Relaxed structures from a DFT study of Re on Al's site at the coherent twin boundary on (111) in Al (Fm-3m)

They can include metastable forms, forms that only their symmetry keeps from distorting, and reference structures, such as a clean host or a free molecule. Many lattices were held, and may come from another functional. Learned potentials proposed many of the starting structures, and made any amorphous part.

A periodic cell with the fault and a point defect at one site (191 Al and 1 Re atoms), relaxed in r2SCAN:
192
Lattice="8.4618 -4.8854 0 0 9.7708 0 0 0 36.9409" pbc="T T T"
Al 5.641 -3.257 2.27
Al 1.408 -0.81 2.284
Al 4.233 -0.81 2.284
Al 7.053 -0.815 2.28
Al 0.003 1.624 2.284
Al 2.821 1.628 2.311
Al 5.639 1.624 2.284
Al 1.415 4.071 2.284
Al 4.226 4.071 2.284
Al 7.05 4.071 2.28
Al 0 6.514 2.27
Al 2.821 6.515 2.28
Al 2.821 -1.62 4.582
Al 5.648 -1.634 4.584
Al 1.411 0.815 4.63
Al 4.23 0.815 4.63
Al 7.059 0.811 4.584
Al 0.007 3.253 4.582
Al 2.821 3.256 4.63
Al 5.634 3.253 4.582
Al 8.455 3.252 4.584
Al 1.409 5.708 4.584
Al 4.232 5.708 4.584
Al 7.043 5.697 4.584
Al 7.093 -2.469 6.897
Al 4.233 -2.394 6.897
Al 5.698 -0.033 6.866
Al 7.01 2.416 6.897
Al 0.043 4.863 6.897
Al 5.598 4.863 6.897
Al 8.405 4.852 6.866
Al 2.821 4.951 6.866
Al 1.408 7.377 6.897
Al 2.821 0.039 6.954
Al 1.444 2.423 6.954
Al 4.197 2.423 6.954
Al 5.641 -3.257 9.192
Al 7.058 -0.818 9.192
Al 1.415 -0.744 9.192
Al 4.226 -0.744 9.192
Al 0.064 1.597 9.192
Re 2.821 1.628 9.192
Al 5.578 1.597 9.192
Al 1.469 4.032 9.192
Al 4.172 4.032 9.192
Al 7.045 4.067 9.192
Al 0 6.514 9.192
Al 2.821 6.521 9.192
Al 2.821 0.039 11.43
Al 1.444 2.423 11.43
Al 4.197 2.423 11.43
Al 7.093 -2.469 11.486
Al 4.233 -2.394 11.486
Al 5.698 -0.033 11.518
Al 7.01 2.416 11.486
Al 0.043 4.863 11.486
Al 5.598 4.863 11.486
Al 8.405 4.852 11.518
Al 2.821 4.951 11.518
Al 1.408 7.377 11.486
Al 2.821 -1.62 13.802
Al 5.648 -1.634 13.8
Al 1.411 0.815 13.754
Al 4.23 0.815 13.754
Al 7.059 0.811 13.8
Al 0.007 3.253 13.802
Al 2.821 3.256 13.754
Al 5.634 3.253 13.802
Al 8.455 3.252 13.8
Al 1.409 5.708 13.8
Al 4.232 5.708 13.8
Al 7.043 5.697 13.8
Al 5.641 -3.257 16.113
Al 1.408 -0.81 16.1
Al 4.233 -0.81 16.1
Al 7.053 -0.815 16.104
Al 0.003 1.624 16.1
Al 2.821 1.628 16.073
Al 5.639 1.624 16.1
Al 1.415 4.071 16.1
Al 4.226 4.071 16.1
Al 7.05 4.071 16.104
Al 0 6.514 16.113
Al 2.821 6.515 16.104
Al 4.231 -2.443 18.412
Al 7.051 -2.442 18.412
Al 2.821 0 18.41
Al 5.643 -0.001 18.414
Al 1.41 2.443 18.41
Al 4.231 2.443 18.41
Al 7.052 2.443 18.412
Al -0.001 4.885 18.412
Al 2.821 4.887 18.414
Al 5.642 4.885 18.412
Al 8.46 4.884 18.414
Al 1.411 7.328 18.412
Al 7.052 -4.071 20.718
Al 2.821 -1.628 20.717
Al 5.641 -1.628 20.718
Al 1.41 0.814 20.719
Al 4.232 0.814 20.719
Al 7.051 0.814 20.718
Al 0.001 3.256 20.717
Al 2.821 3.258 20.719
Al 5.64 3.256 20.717
Al 1.41 5.699 20.718
Al 4.231 5.699 20.718
Al 0 8.143 20.718
Al 5.641 -3.257 23.03
Al 8.461 -3.257 23.03
Al 4.231 -0.816 23.03
Al 7.052 -0.814 23.029
Al 2.821 1.628 23.03
Al 5.642 1.629 23.03
Al 1.409 4.072 23.03
Al 4.232 4.072 23.03
Al 7.051 4.071 23.029
Al 0 6.514 23.03
Al 2.821 6.514 23.029
Al 1.41 8.955 23.03
Al 4.231 -2.443 25.335
Al 7.051 -2.443 25.335
Al -0.001 0 25.336
Al 2.821 -0.002 25.337
Al 5.642 0 25.336
Al 1.409 2.444 25.337
Al 4.232 2.444 25.337
Al 7.052 2.442 25.335
Al 0 4.886 25.335
Al 2.821 4.886 25.336
Al 5.641 4.886 25.335
Al 1.41 7.328 25.335
Al 7.05 -4.071 27.662
Al 5.641 -1.629 27.662
Al 8.459 -1.627 27.662
Al 1.409 0.813 27.662
Al 4.232 0.813 27.662
Al 7.052 0.814 27.662
Al 2.821 3.258 27.662
Al 5.644 3.259 27.662
Al 1.41 5.7 27.662
Al 4.232 5.7 27.662
Al 0 8.141 27.662
Al 2.821 8.139 27.662
Al 4.231 -2.443 29.989
Al 7.051 -2.443 29.989
Al -0.001 0 29.989
Al 2.821 -0.002 29.987
Al 5.642 0 29.989
Al 1.409 2.444 29.987
Al 4.232 2.444 29.987
Al 7.052 2.442 29.989
Al 0 4.886 29.989
Al 2.821 4.886 29.989
Al 5.641 4.886 29.989
Al 1.41 7.328 29.989
Al 5.641 -3.257 32.295
Al 8.461 -3.257 32.295
Al 4.231 -0.816 32.295
Al 7.052 -0.814 32.295
Al 2.821 1.628 32.294
Al 5.642 1.629 32.295
Al 1.409 4.072 32.295
Al 4.232 4.072 32.295
Al 7.051 4.071 32.295
Al 0 6.514 32.295
Al 2.821 6.514 32.295
Al 1.41 8.955 32.295
Al 7.052 -4.071 34.607
Al 2.821 -1.628 34.607
Al 5.641 -1.628 34.607
Al 1.41 0.814 34.605
Al 4.232 0.814 34.605
Al 7.051 0.814 34.607
Al 0.001 3.256 34.607
Al 2.821 3.258 34.605
Al 5.64 3.256 34.607
Al 1.41 5.699 34.607
Al 4.231 5.699 34.607
Al 0 8.143 34.607
Al 4.231 -2.443 36.913
Al 7.051 -2.442 36.913
Al 2.821 0 36.915
Al 5.643 -0.001 36.91
Al 1.41 2.443 36.915
Al 4.231 2.443 36.915
Al 7.052 2.443 36.913
Al -0.001 4.885 36.913
Al 2.821 4.887 36.91
Al 5.642 4.885 36.913
Al 8.46 4.884 36.91
Al 1.411 7.328 36.913

A periodic cell with the fault and a point defect at one site (191 Al and 1 Re atoms), relaxed in r2SCAN:
192
Lattice="8.4618 -4.8854 0 0 9.7708 0 0 0 36.9409" pbc="T T T"
Al 0 0 0.006
Al 5.652 -3.263 2.278
Al 1.409 -0.813 2.326
Al 4.239 -0.82 2.281
Al 7.053 -0.804 2.281
Al 0 1.627 2.326
Al 2.81 1.622 2.278
Al 5.632 1.625 2.281
Al 1.409 4.081 2.281
Al 4.223 4.065 2.281
Al 7.053 4.072 2.326
Al 0 6.526 2.278
Al 2.83 6.51 2.281
Al 7.09 -4.094 4.641
Al 2.866 -1.655 4.577
Al 5.68 -1.651 4.595
Al 1.371 0.792 4.641
Al 4.192 0.792 4.595
Al 7.052 0.859 4.595
Al 2.782 3.235 4.595
Al 5.595 3.23 4.577
Al 0 3.31 4.577
Al 1.41 5.744 4.595
Al 4.27 5.677 4.595
Al 0 8.187 4.641
Al 7.09 -2.504 6.874
Al 4.234 -2.445 6.866
Re 0 0 6.893
Al 2.749 -0.002 6.874
Al 5.641 0 6.872
Al 1.372 2.381 6.874
Al 4.228 2.441 6.866
Al 7.085 2.506 6.874
Al 0 4.889 6.866
Al 2.821 4.885 6.872
Al 5.713 4.883 6.874
Al 1.376 7.392 6.874
Al 1.381 -0.797 9.144
Al 0 1.594 9.144
Al 7.081 4.088 9.144
Al 5.584 -3.224 9.187
Al 7.049 -0.854 9.158
Al 4.198 -0.792 9.158
Al 5.677 1.646 9.158
Al 2.877 1.661 9.187
Al 1.413 4.031 9.158
Al 4.264 4.093 9.158
Al 0 6.448 9.187
Al 2.785 6.531 9.158
Al 4.22 -2.437 11.487
Al 7.05 -2.449 11.485
Al 0 0 11.47
Al 2.816 0.005 11.485
Al 5.641 0 11.473
Al 1.412 2.437 11.485
Al 4.241 2.449 11.487
Al 7.058 2.444 11.485
Al 0 4.873 11.487
Al 2.821 4.885 11.473
Al 5.646 4.89 11.485
Al 1.404 7.33 11.485
Al 7.049 -4.07 13.785
Al 2.82 -1.628 13.796
Al 5.64 -1.626 13.789
Al 1.412 0.815 13.785
Al 4.234 0.814 13.789
Al 7.05 0.812 13.789
Al 0 3.257 13.796
Al 2.822 3.26 13.789
Al 5.641 3.257 13.796
Al 1.412 5.698 13.789
Al 4.228 5.699 13.789
Al 0 8.14 13.785
Al 5.644 -3.259 16.103
Al 1.411 -0.815 16.1
Al 4.231 -0.816 16.105
Al 7.053 -0.813 16.105
Al 0 1.63 16.1
Al 2.817 1.627 16.103
Al 5.639 1.63 16.105
Al 1.408 4.072 16.105
Al 4.231 4.069 16.105
Al 7.05 4.071 16.1
Al 0 6.517 16.103
Al 2.822 6.515 16.105
Al 4.232 -2.443 18.412
Al 7.05 -2.439 18.409
Al 0 0 18.414
Al 2.824 -0.001 18.409
Al 5.641 0 18.414
Al 1.411 2.446 18.409
Al 4.23 2.442 18.412
Al 7.049 2.44 18.409
Al 0 4.886 18.412
Al 2.821 4.885 18.414
Al 5.638 4.884 18.409
Al 1.413 7.325 18.409
Al 7.05 -4.07 20.719
Al 2.821 -1.628 20.719
Al 5.641 -1.629 20.72
Al 1.412 0.815 20.719
Al 4.23 0.814 20.72
Al 7.052 0.815 20.72
Al 0 3.257 20.719
Al 2.821 3.257 20.72
Al 5.641 3.257 20.719
Al 1.41 5.7 20.72
Al 4.231 5.7 20.72
Al 0 8.14 20.719
Al 5.641 -3.257 23.034
Al 1.41 -0.814 23.033
Al 4.23 -0.814 23.032
Al 7.052 -0.815 23.032
Al 0 1.628 23.033
Al 2.821 1.629 23.034
Al 5.641 1.629 23.032
Al 1.41 4.071 23.032
Al 4.231 4.071 23.032
Al 7.051 4.071 23.033
Al 0 6.514 23.034
Al 2.82 6.514 23.032
Al 4.231 -2.442 25.34
Al 7.051 -2.442 25.34
Al 0 0 25.339
Al 2.822 0 25.34
Al 5.641 0 25.339
Al 1.411 2.443 25.34
Al 4.231 2.443 25.34
Al 7.051 2.442 25.34
Al 0 4.885 25.34
Al 2.821 4.885 25.339
Al 5.64 4.886 25.34
Al 1.41 7.327 25.34
Al 7.05 -4.07 27.665
Al 2.822 -1.629 27.667
Al 5.641 -1.628 27.668
Al 1.412 0.815 27.665
Al 4.231 0.814 27.668
Al 7.051 0.814 27.668
Al 0 3.258 27.667
Al 2.821 3.257 27.668
Al 5.64 3.256 27.667
Al 1.41 5.7 27.668
Al 4.231 5.7 27.668
Al 0 8.14 27.665
Al 4.231 -2.443 29.996
Al 7.051 -2.442 29.995
Al 0 0 29.994
Al 2.822 0.001 29.995
Al 5.641 0 29.996
Al 1.411 2.443 29.995
Al 4.231 2.443 29.996
Al 7.051 2.442 29.995
Al 0 4.886 29.996
Al 2.821 4.885 29.996
Al 5.64 4.886 29.995
Al 1.41 7.327 29.995
Al 5.642 -3.257 32.302
Al 1.411 -0.815 32.3
Al 4.231 -0.814 32.301
Al 7.052 -0.814 32.301
Al 0 1.629 32.3
Al 2.82 1.628 32.302
Al 5.641 1.629 32.301
Al 1.41 4.071 32.301
Al 4.231 4.071 32.301
Al 7.051 4.071 32.3
Al 0 6.514 32.302
Al 2.82 6.514 32.301
Al 7.052 -4.071 34.613
Al 2.822 -1.629 34.611
Al 5.641 -1.629 34.612
Al 1.41 0.814 34.613
Al 4.231 0.814 34.612
Al 7.052 0.814 34.612
Al 0 3.259 34.611
Al 2.821 3.257 34.612
Al 5.64 3.256 34.611
Al 1.41 5.7 34.612
Al 4.231 5.7 34.612
Al 0 8.143 34.613
Al 4.233 -2.444 36.917
Al 7.056 -2.442 36.921
Al 2.819 -0.004 36.921
Al 5.641 0 36.909
Al 1.406 2.443 36.921
Al 4.229 2.442 36.917
Al 7.049 2.446 36.921
Al 0 4.887 36.917
Al 2.821 4.885 36.909
Al 5.643 4.881 36.921
Al 1.413 7.331 36.921

A periodic cell with the fault and a point defect at one site (191 Al and 1 Re atoms), relaxed in r2SCAN:
192
Lattice="8.4618 -4.8854 0 0 9.7708 0 0 0 36.9409" pbc="T T T"
Al 2.823 -0.001 0.015
Al 1.41 2.446 0.015
Al 8.459 4.884 0.015
Al 1.41 -0.773 2.327
Al 4.284 -0.845 2.267
Al 7.092 -0.836 2.286
Al 0.035 1.608 2.327
Al 2.785 1.608 2.327
Al 5.602 1.604 2.286
Al 8.46 1.674 2.286
Al 4.19 4.05 2.286
Al 6.999 4.041 2.267
Al 1.41 4.132 2.267
Al 5.68 6.49 2.286
Al 2.822 6.56 2.286
Al 7.124 -4.071 4.571
Al 2.784 -1.566 4.571
Al 5.64 -1.628 4.574
Re 1.41 0.814 4.552
Al 4.159 0.815 4.571
Al 7.051 0.814 4.574
Al 0.035 3.194 4.571
Al 2.785 3.194 4.571
Al 5.643 3.258 4.574
Al 1.41 5.698 4.574
Al 4.231 5.7 4.574
Al 0.037 8.204 4.571
Al 0.038 0.022 6.803
Al 2.782 0.022 6.803
Al 1.41 2.399 6.803
Al 7.001 -2.414 6.872
Al 5.601 0.025 6.854
Al 8.461 -0.047 6.854
Al 4.281 2.472 6.872
Al 7.093 2.465 6.854
Al 2.822 4.838 6.854
Al 5.681 4.91 6.854
Al 1.41 7.27 6.872
Al 4.189 7.351 6.854
Al 8.461 -3.256 9.133
Al 2.822 1.629 9.133
Al 1.41 8.955 9.133
Al 4.222 -0.809 9.183
Al 7.047 -0.808 9.181
Al 5.648 1.629 9.181
Al 8.459 1.622 9.181
Al 1.41 4.061 9.183
Al 4.235 4.077 9.181
Al 7.06 4.076 9.183
Al 2.823 6.507 9.181
Al 5.634 6.515 9.181
Al 4.231 -2.442 11.501
Al 7.055 -2.445 11.502
Al 0.004 0.003 11.483
Al 2.816 0.003 11.483
Al 5.64 -0.001 11.501
Al 1.41 2.438 11.483
Al 4.227 2.441 11.502
Al 7.051 2.444 11.501
Al 0.001 4.885 11.501
Al 2.82 4.885 11.501
Al 5.642 4.885 11.501
Al 1.41 7.332 11.502
Al 2.823 -1.627 13.798
Al 5.644 -1.63 13.8
Al 1.41 0.814 13.801
Al 4.231 0.811 13.798
Al 7.051 0.814 13.805
Al 0.002 3.259 13.798
Al 2.818 3.259 13.798
Al 5.639 3.255 13.8
Al 8.459 3.258 13.798
Al 1.41 5.703 13.8
Al 4.231 5.7 13.805
Al 7.051 5.697 13.798
Al 5.642 -3.258 16.111
Al 1.41 -0.814 16.11
Al 4.233 -0.815 16.111
Al 7.052 -0.815 16.111
Al 0 1.629 16.11
Al 2.821 1.629 16.11
Al 5.64 1.628 16.111
Al 1.41 4.074 16.111
Al 4.23 4.071 16.111
Al 7.049 4.07 16.111
Al 0 6.515 16.111
Al 2.821 6.515 16.111
Al 4.231 -2.442 18.418
Al 7.052 -2.443 18.419
Al -0.001 0 18.416
Al 2.821 0 18.416
Al 5.641 -0.001 18.418
Al 1.41 2.444 18.416
Al 4.23 2.442 18.419
Al 7.051 2.443 18.418
Al 0.001 4.885 18.418
Al 2.82 4.885 18.418
Al 5.641 4.885 18.418
Al 1.41 7.329 18.419
Al 7.052 -4.07 20.727
Al 5.641 -1.628 20.726
Al 8.461 -1.629 20.727
Al 1.41 0.814 20.725
Al 4.231 0.815 20.727
Al 7.051 0.814 20.726
Al 2.821 3.256 20.727
Al 5.642 3.257 20.726
Al 1.41 5.699 20.726
Al 4.231 5.7 20.726
Al 0.001 8.142 20.727
Al 2.82 8.142 20.727
Al 5.642 -3.257 23.036
Al 1.41 -0.814 23.037
Al 4.232 -0.815 23.035
Al 7.052 -0.815 23.036
Al 0.001 1.628 23.037
Al 2.82 1.628 23.037
Al 5.641 1.628 23.036
Al 1.41 4.073 23.035
Al 4.23 4.071 23.036
Al 7.05 4.07 23.035
Al 0 6.515 23.036
Al 2.821 6.515 23.036
Al 4.231 -2.443 25.341
Al 7.051 -2.442 25.34
Al 2.822 -0.001 25.341
Al 5.641 0 25.341
Al 1.41 2.444 25.341
Al 4.231 2.443 25.34
Al 7.051 2.443 25.341
Al 0 4.886 25.341
Al 2.821 4.886 25.341
Al 5.641 4.885 25.341
Al 8.461 4.885 25.341
Al 1.41 7.328 25.34
Al 2.822 -1.63 27.667
Al 5.642 -1.629 27.667
Al 1.41 0.814 27.667
Al 4.233 0.814 27.667
Al 7.051 0.814 27.667
Al -0.001 3.259 27.667
Al 2.821 3.259 27.667
Al 5.64 3.256 27.667
Al 8.461 3.256 27.667
Al 1.41 5.701 27.667
Al 4.231 5.7 27.667
Al 7.05 5.699 27.667
Al 4.231 -2.443 29.994
Al 7.051 -2.443 29.995
Al 2.822 -0.001 29.993
Al 5.641 0 29.994
Al 1.41 2.444 29.993
Al 4.231 2.443 29.995
Al 7.052 2.443 29.994
Al 0 4.885 29.994
Al 2.821 4.885 29.994
Al 5.641 4.886 29.994
Al 8.461 4.885 29.993
Al 1.41 7.328 29.995
Al 5.641 -3.257 32.299
Al 1.41 -0.814 32.302
Al 4.233 -0.815 32.297
Al 7.051 -0.814 32.299
Al 0 1.628 32.302
Al 2.82 1.628 32.302
Al 5.642 1.628 32.299
Al 1.41 4.074 32.297
Al 4.231 4.072 32.299
Al 7.049 4.07 32.297
Al 0 6.513 32.299
Al 2.821 6.513 32.299
Al 2.823 -1.625 34.614
Al 5.642 -1.629 34.61
Al 1.41 0.814 34.643
Al 4.229 0.81 34.614
Al 7.051 0.814 34.601
Al 0.004 3.257 34.614
Al 2.816 3.257 34.614
Al 5.64 3.256 34.61
Al 8.459 3.26 34.614
Al 1.41 5.701 34.61
Al 4.231 5.7 34.601
Al 7.053 5.696 34.614
Al 4.241 -2.449 36.912
Al 7.059 -2.447 36.908
Al 5.652 -0.006 36.912
Al 4.223 2.438 36.908
Al 7.041 2.437 36.912
Al 0 4.897 36.912
Al 2.82 4.897 36.912
Al 5.631 4.879 36.912
Al 1.41 7.337 36.908

A periodic cell with the fault and a point defect at one site (191 Al and 1 Re atoms), relaxed in r2SCAN:
192
Lattice="8.4618 -4.8854 0 0 9.7708 0 0 0 36.9409" pbc="T T T"
Al 2.821 0.041 0.023
Al 1.446 2.422 0.023
Al 4.196 2.422 0.023
Al 5.641 -3.257 2.261
Al 1.445 -0.754 2.262
Al 4.197 -0.754 2.262
Al 7.052 -0.815 2.262
Al 0.069 1.628 2.262
Re 2.821 1.628 2.264
Al 5.572 1.628 2.262
Al 1.445 4.011 2.262
Al 4.196 4.011 2.262
Al 7.05 4.071 2.262
Al 0 6.514 2.261
Al 2.821 6.515 2.262
Al 7.089 -4.047 4.547
Al 5.602 -1.608 4.547
Al 1.446 0.835 4.503
Al 4.196 0.835 4.503
Al 7.014 0.838 4.547
Al 2.821 3.216 4.503
Al 1.408 5.655 4.547
Al 4.233 5.655 4.547
Al 0.04 8.163 4.547
Al 8.413 -1.6 4.566
Al 5.69 3.285 4.566
Al 2.821 8.086 4.566
Al 2.821 -0.002 6.81
Al 1.409 2.444 6.81
Al 4.232 2.444 6.81
Al 7.043 -2.436 6.858
Al 0.011 0.006 6.859
Al 5.63 0.006 6.859
Al 8.452 0.004 6.858
Al 7.06 2.449 6.858
Al 2.821 4.873 6.859
Al 5.651 4.889 6.858
Al 1.412 7.318 6.858
Al 4.23 7.318 6.858
Al 2.821 1.628 9.149
Al 5.641 -3.257 9.185
Al 1.412 -0.814 9.174
Al 4.229 -0.814 9.174
Al 7.051 -0.814 9.177
Al 0.001 1.63 9.174
Al 5.64 1.63 9.174
Al 1.409 4.07 9.174
Al 4.232 4.07 9.174
Al 7.052 4.071 9.177
Al 0 6.514 9.185
Al 2.821 6.514 9.177
Al 4.23 -2.443 11.502
Al 7.051 -2.442 11.502
Al -0.001 0 11.5
Al 2.821 0 11.5
Al 5.642 0 11.5
Al 1.41 2.443 11.5
Al 4.231 2.443 11.5
Al 7.052 2.443 11.502
Al -0.001 4.885 11.502
Al 2.821 4.886 11.5
Al 5.642 4.885 11.502
Al 1.411 7.328 11.502
Al 7.052 -4.071 13.805
Al 2.821 -1.627 13.804
Al 5.641 -1.628 13.805
Al 1.409 0.814 13.803
Al 4.232 0.814 13.803
Al 7.051 0.814 13.805
Al 0.001 3.256 13.804
Al 2.821 3.258 13.803
Al 5.64 3.256 13.804
Al 1.411 5.699 13.805
Al 4.23 5.699 13.805
Al 0 8.143 13.805
Al 5.641 -3.257 16.115
Al 8.46 -3.256 16.114
Al 4.231 -0.816 16.114
Al 7.052 -0.814 16.115
Al 2.821 1.628 16.114
Al 5.643 1.629 16.114
Al 1.409 4.072 16.114
Al 4.232 4.072 16.114
Al 7.051 4.071 16.115
Al 0 6.514 16.115
Al 2.821 6.514 16.115
Al 1.41 8.955 16.114
Al 4.231 -2.442 18.422
Al 7.052 -2.443 18.422
Al 0 0 18.423
Al 2.821 0 18.423
Al 5.641 0 18.423
Al 1.41 2.443 18.423
Al 4.231 2.443 18.423
Al 7.051 2.442 18.422
Al 0.001 4.885 18.422
Al 2.821 4.886 18.423
Al 5.641 4.885 18.422
Al 1.411 7.329 18.422
Al 7.052 -4.071 20.73
Al 5.641 -1.628 20.73
Al 8.461 -1.628 20.731
Al 1.411 0.815 20.73
Al 4.23 0.815 20.73
Al 7.051 0.814 20.73
Al 2.821 3.256 20.73
Al 5.642 3.258 20.731
Al 1.41 5.699 20.73
Al 4.231 5.699 20.73
Al 0 8.143 20.73
Al 2.821 8.141 20.731
Al 5.641 -3.257 23.04
Al 1.41 -0.815 23.04
Al 4.231 -0.815 23.04
Al 7.051 -0.814 23.041
Al 0 1.628 23.04
Al 2.821 1.628 23.04
Al 5.642 1.628 23.04
Al 1.41 4.072 23.04
Al 4.231 4.072 23.04
Al 7.052 4.071 23.041
Al 0 6.514 23.04
Al 2.821 6.514 23.041
Al 4.231 -2.443 25.346
Al 7.052 -2.442 25.346
Al 0 0 25.347
Al 2.821 -0.001 25.346
Al 5.641 0 25.347
Al 1.41 2.443 25.346
Al 4.232 2.443 25.346
Al 7.051 2.443 25.346
Al 0 4.885 25.346
Al 2.821 4.886 25.347
Al 5.641 4.885 25.346
Al 1.411 7.328 25.346
Al 7.052 -4.071 27.673
Al 2.821 -1.629 27.674
Al 5.641 -1.628 27.673
Al 1.41 0.814 27.672
Al 4.231 0.814 27.672
Al 7.051 0.814 27.673
Al 0 3.257 27.674
Al 2.821 3.257 27.672
Al 5.642 3.257 27.674
Al 1.41 5.699 27.673
Al 4.231 5.699 27.673
Al 0 8.143 27.673
Al 4.231 -2.443 29.997
Al 7.051 -2.443 29.997
Al 2.821 -0.001 30
Al 5.643 -0.001 29.996
Al 1.409 2.443 30
Al 4.232 2.443 30
Al 7.052 2.443 29.997
Al 0 4.886 29.997
Al 2.821 4.887 29.996
Al 5.641 4.886 29.997
Al 8.46 4.885 29.996
Al 1.41 7.328 29.997
Al 5.641 -3.257 32.294
Al 1.408 -0.813 32.305
Al 4.233 -0.813 32.305
Al 7.053 -0.815 32.302
Al 0 1.626 32.305
Al 2.821 1.628 32.331
Al 5.641 1.626 32.305
Al 1.413 4.072 32.305
Al 4.228 4.072 32.305
Al 7.05 4.07 32.302
Al 0 6.514 32.294
Al 2.821 6.515 32.302
Al 2.821 -1.618 34.605
Al 5.651 -1.634 34.607
Al 7.061 0.808 34.607
Al 0.009 3.252 34.605
Al 5.632 3.252 34.605
Al 8.452 3.252 34.607
Al 1.411 5.711 34.607
Al 4.23 5.711 34.607
Al 7.042 5.693 34.607
Al 1.409 0.814 34.653
Al 4.232 0.814 34.653
Al 2.821 3.258 34.653
Al 7.09 -2.466 36.919
Al 4.232 -2.398 36.919
Al 5.69 -0.028 36.9
Al 7.013 2.419 36.919
Al 0.039 4.864 36.919
Al 2.821 4.942 36.9
Al 5.602 4.864 36.919
Al 8.413 4.857 36.9
Al 1.409 7.373 36.919
